Relaxed structures: Fm-3m DyH2(111) on Cmcm VB(010)

5 cells of DyH2(111) on 6 of VB(010), with [1-21] along [100]; the film is strained by −3.0% and −4.2% in the plane and +1.5% along its normal. The learned potential PET-MAD placed the film on the substrate, for up to three pairs of terminations. DFT then relaxed up to 6 Å on each side of the interface, with the rest of the substrate held and the rest of the film rigid, and the same atoms of each slab alone.

The interface (36 B, 20 Dy, 40 H and 36 V atoms), relaxed in r2SCAN+rVV10:
132
Lattice="0 6.0616 0 -8.8656 -3.0308 0 0 0 35.84" pbc="T T F"
V -6.65 0 6.515
V -3.695 0 6.515
V -0.74 0 6.515
V -6.65 3.031 6.515
V -3.695 3.031 6.515
V -0.74 3.031 6.515
B -8.127 -1.519 7.082
B -5.172 -1.519 7.082
B -8.127 1.512 7.082
B -5.172 1.512 7.082
B -2.217 1.512 7.082
B -2.217 4.543 7.082
B -6.65 -1.515 8.088
B -6.65 1.516 8.088
B -3.695 1.516 8.088
B -0.74 1.516 8.088
B -3.695 4.546 8.088
B -0.74 4.546 8.088
V -8.126 0 8.769
V -5.171 0 8.769
V -2.216 0 8.769
V -8.126 3.031 8.769
V -5.171 3.031 8.769
V -2.216 3.031 8.769
V -6.649 -1.515 10.408
V -6.649 1.516 10.408
V -3.694 1.516 10.408
V -0.739 1.516 10.408
V -3.694 4.547 10.408
V -0.739 4.547 10.408
B -8.127 0 11.074
B -5.172 0 11.074
B -2.216 0 11.074
B -8.127 3.031 11.074
B -5.172 3.031 11.074
B -2.216 3.031 11.074
B -6.649 0 12.08
B -3.694 0 12.08
B -0.739 0 12.08
B -6.649 3.031 12.08
B -3.694 3.031 12.08
B -0.739 3.031 12.08
V -5.175 1.518 12.749
V -2.213 1.518 12.75
V -8.126 -1.513 12.766
V -5.174 -1.514 12.753
V -8.127 1.517 12.766
V -2.214 4.548 12.753
V -6.653 0.003 14.418
V -3.693 0.001 14.373
V -0.735 0.004 14.418
V -6.651 3.038 14.424
V -3.695 3.046 14.384
V -0.737 3.038 14.424
B -8.13 -1.513 15.126
B -5.179 -1.498 15.095
B -8.123 1.518 15.126
B -5.177 1.515 15.072
B -2.211 1.515 15.072
B -2.209 4.562 15.095
B -3.695 1.479 15.989
B -6.641 -1.507 16.14
B -6.627 1.514 16.124
B -0.761 1.514 16.123
B -3.694 4.603 16.061
B -0.747 4.554 16.139
V -8.165 -0.006 16.743
V -5.159 -0.004 16.72
V -2.228 -0.006 16.718
V -8.086 3.024 16.744
V -2.346 3.049 16.709
V -5.044 3.05 16.71
H -3.695 2.832 18.075
H -8.785 -0.325 18.409
H -5.381 -0.277 18.449
H -2.01 -0.276 18.449
H -7.473 2.707 18.411
Dy -7.08 -1.396 19.15
Dy -0.311 4.665 19.147
Dy -5.639 1.668 19.172
Dy -1.754 1.667 19.177
Dy -3.695 4.718 19.161
H -7.328 0.682 20.012
H -0.063 0.68 20.014
H -3.696 0.805 19.958
H -5.392 3.661 20.047
H -1.998 3.661 20.046
H -7.233 -1.34 21.416
H -5.479 1.71 21.424
H -1.916 1.71 21.426
H -3.697 4.731 21.411
H -0.16 4.722 21.416
Dy -7.25 0.699 22.231
Dy -3.697 0.706 22.212
Dy -0.144 0.699 22.233
Dy -5.467 3.743 22.253
Dy -1.926 3.743 22.252
H -5.466 -0.287 23.034
H -1.926 -0.287 23.035
H -7.239 2.728 23.031
H -3.696 2.727 23.027
H -0.153 2.729 23.032
H -7.246 0.703 24.45
H -3.7 0.703 24.45
H -0.154 0.703 24.45
H -5.473 3.734 24.45
H -1.927 3.734 24.45
Dy -5.472 -0.299 25.252
Dy -1.926 -0.299 25.252
Dy -7.245 2.732 25.252
Dy -3.699 2.732 25.252
Dy -0.153 2.732 25.252
H -7.246 -1.299 26.088
H -5.473 1.732 26.088
H -1.927 1.732 26.088
H -3.7 4.763 26.088
H -0.154 4.763 26.088
H -5.475 -0.294 27.523
H -1.929 -0.294 27.523
H -7.248 2.736 27.523
H -3.702 2.736 27.523
H -0.156 2.736 27.523
Dy -7.245 -1.295 28.276
Dy -5.472 1.736 28.276
Dy -1.925 1.736 28.276
Dy -3.699 4.767 28.276
Dy -0.152 4.767 28.276
H -7.245 0.74 29.262
H -3.699 0.74 29.262
H -0.152 0.74 29.262
H -5.472 3.771 29.262
H -1.925 3.771 29.262

The strained slab of Fm-3m DyH2(111) alone (20 Dy and 40 H atoms), relaxed in r2SCAN+rVV10:
60
Lattice="0 6.0616 0 -8.8656 -3.0308 0 0 0 25.6" pbc="T T F"
H -5.472 -0.298 7.351
H -1.926 -0.298 7.351
H -7.245 2.733 7.351
H -3.699 2.733 7.351
H -0.153 2.733 7.351
Dy -7.247 -1.3 8.35
Dy -5.473 1.731 8.35
Dy -1.927 1.731 8.35
Dy -3.7 4.761 8.35
Dy -0.154 4.761 8.35
H -7.245 0.731 9.054
H -3.699 0.731 9.054
H -0.153 0.731 9.054
H -5.472 3.762 9.054
H -1.926 3.762 9.054
H -7.241 -1.296 10.492
H -5.468 1.735 10.492
H -1.921 1.735 10.492
H -3.694 4.766 10.492
H -0.148 4.766 10.492
Dy -7.24 0.736 11.305
Dy -3.693 0.737 11.305
Dy -0.147 0.737 11.305
Dy -5.466 3.767 11.305
Dy -1.92 3.767 11.305
H -5.469 -0.265 12.112
H -1.923 -0.265 12.112
H -7.242 2.766 12.112
H -3.696 2.766 12.112
H -0.149 2.766 12.112
H -7.249 0.744 13.518
H -3.702 0.744 13.518
H -0.156 0.744 13.518
H -5.476 3.775 13.518
H -1.929 3.775 13.518
Dy -5.474 -0.258 14.319
Dy -1.928 -0.258 14.319
Dy -7.248 2.773 14.319
Dy -3.701 2.773 14.319
Dy -0.155 2.773 14.319
H -7.249 -1.257 15.155
H -3.702 -1.257 15.155
H -5.476 1.774 15.155
H -1.929 1.774 15.155
H -0.156 4.804 15.155
H -5.478 -0.253 16.59
H -1.932 -0.253 16.59
H -7.251 2.778 16.59
H -3.705 2.778 16.59
H -0.158 2.778 16.59
Dy -7.247 -1.254 17.343
Dy -3.701 -1.254 17.343
Dy -5.474 1.777 17.343
Dy -1.928 1.777 17.343
Dy -0.155 4.808 17.343
H -7.247 0.781 18.329
H -3.701 0.781 18.329
H -0.155 0.781 18.329
H -5.474 3.812 18.329
H -1.928 3.812 18.329

The interface (36 B, 20 Dy, 40 H and 36 V atoms), relaxed in r2SCAN+rVV10:
132
Lattice="0 6.0616 0 -8.8656 -3.0308 0 0 0 38.4" pbc="T T F"
B -6.646 -0.002 7.689
B -3.691 -0.002 7.689
B -0.736 -0.002 7.689
B -6.646 3.029 7.689
B -3.691 3.028 7.689
B -0.736 3.029 7.689
V -8.125 -1.515 8.039
V -5.17 -1.515 8.039
V -8.125 1.515 8.039
V -5.17 1.515 8.039
V -2.214 1.515 8.039
V -2.214 4.546 8.039
V -6.649 -0.001 9.796
V -3.693 -0.001 9.796
V -0.738 -0.001 9.796
V -6.649 3.03 9.796
V -3.693 3.03 9.796
V -0.738 3.03 9.796
B -8.127 -1.517 10.418
B -5.171 -1.517 10.418
B -8.127 1.514 10.418
B -5.171 1.514 10.418
B -2.216 1.514 10.418
B -2.216 4.545 10.418
B -6.649 -1.516 11.447
B -6.649 1.515 11.447
B -3.694 1.515 11.447
B -0.739 1.515 11.447
B -3.694 4.546 11.447
B -0.739 4.546 11.447
V -8.127 0 12.121
V -5.171 0 12.121
V -2.216 0 12.121
V -8.127 3.031 12.121
V -5.171 3.031 12.121
V -2.216 3.031 12.121
V -6.653 -1.514 13.749
V -6.653 1.513 13.747
V -3.692 1.517 13.749
V -3.691 4.543 13.748
V -0.739 1.521 13.753
V -0.74 4.542 13.755
B -8.13 0.017 14.439
B -5.18 -0.002 14.419
B -2.216 -0.013 14.423
B -8.128 3.017 14.424
B -5.164 3.029 14.419
B -2.214 3.047 14.441
B -3.694 -0.006 15.447
B -6.65 3.025 15.449
B -6.656 0.009 15.473
B -0.739 -0.011 15.461
B -3.689 3.039 15.473
B -0.74 3.045 15.488
V -8.133 -1.518 16.06
V -5.18 -1.519 16.07
V -5.164 1.51 16.072
V -2.211 1.511 16.063
V -8.128 1.53 16.159
V -2.219 4.561 16.16
V -3.699 0.003 17.733
V -6.647 3.037 17.736
V -0.737 0.033 17.768
V -6.615 -0.008 17.958
V -3.733 3.021 17.958
V -0.743 3.038 17.986
B -8.128 -1.499 18.132
B -2.217 1.527 18.138
B -5.201 -1.549 18.198
B -5.144 1.48 18.199
B -8.091 1.573 18.422
B -2.256 4.599 18.422
H -6.237 -0.122 19.789
H -4.115 2.91 19.788
H -0.742 2.874 19.843
Dy -4.267 -1.162 20.547
Dy -6.088 1.869 20.548
Dy -7.858 -1.221 20.586
Dy -2.495 1.814 20.59
Dy -0.745 4.856 20.653
H -2.538 -0.182 21.445
H -7.825 0.739 21.434
H -4.384 0.911 21.371
H -0.744 0.914 21.396
H -2.53 3.773 21.435
H -5.97 3.942 21.371
H -7.816 2.847 21.451
H -4.293 -1.176 22.819
H -6.064 1.854 22.817
H -7.835 -1.182 22.854
H -2.522 1.847 22.854
H -0.746 4.876 22.872
Dy -4.313 0.865 23.646
Dy -6.044 3.893 23.646
Dy -7.834 0.831 23.655
Dy -0.745 0.873 23.675
Dy -2.522 3.86 23.656
H -2.524 -0.151 24.421
H -6.058 -0.15 24.434
H -7.833 2.88 24.422
H -4.298 2.883 24.434
H -0.745 2.892 24.443
H -7.842 0.861 25.847
H -4.295 0.861 25.847
H -0.749 0.861 25.847
H -6.069 3.892 25.847
H -2.522 3.892 25.847
Dy -6.067 -0.141 26.649
Dy -2.521 -0.141 26.649
Dy -7.841 2.89 26.649
Dy -4.294 2.89 26.649
Dy -0.748 2.89 26.649
H -7.842 -1.14 27.485
H -4.295 -1.14 27.485
H -6.069 1.891 27.485
H -2.522 1.891 27.485
H -0.749 4.921 27.485
H -6.071 -0.136 28.92
H -2.525 -0.136 28.92
H -7.844 2.895 28.92
H -4.298 2.895 28.92
H -0.751 2.895 28.92
Dy -7.84 -1.137 29.673
Dy -4.294 -1.137 29.673
Dy -6.067 1.894 29.673
Dy -2.521 1.894 29.673
Dy -0.748 4.925 29.673
H -7.84 0.898 30.659
H -4.294 0.898 30.659
H -0.748 0.898 30.659
H -6.067 3.929 30.659
H -2.521 3.929 30.659
